Relaxed crystal structures

K2AgCoF6 (P-1), relaxed in r2SCAN+U:
{"group": "P-1", "cell": {"a": 6.003, "b": 6.005, "c": 8.374, "alpha": 90.49, "beta": 90.46, "gamma": 90.03}, "sites": [["K", "2i", 0.0066, 0.4692, 0.749], ["K", "2i", 0.4927, 0.9687, 0.7508], ["Ag", "1a", 0, 0, 0], ["Ag", "1h", 0.5, 0.5, 0.5], ["Co", "1b", 0, 0, 0.5], ["Co", "1e", 0.5, 0.5, 0], ["F", "2i", 0.0653, 0.992, 0.2778], ["F", "2i", 0.1892, 0.739, 0.5329], ["F", "2i", 0.2442, 0.6968, 0.9699], ["F", "2i", 0.2558, 0.19, 0.5313], ["F", "2i", 0.3108, 0.2456, 0.9646], ["F", "2i", 0.4347, 0.4797, 0.2222]]}
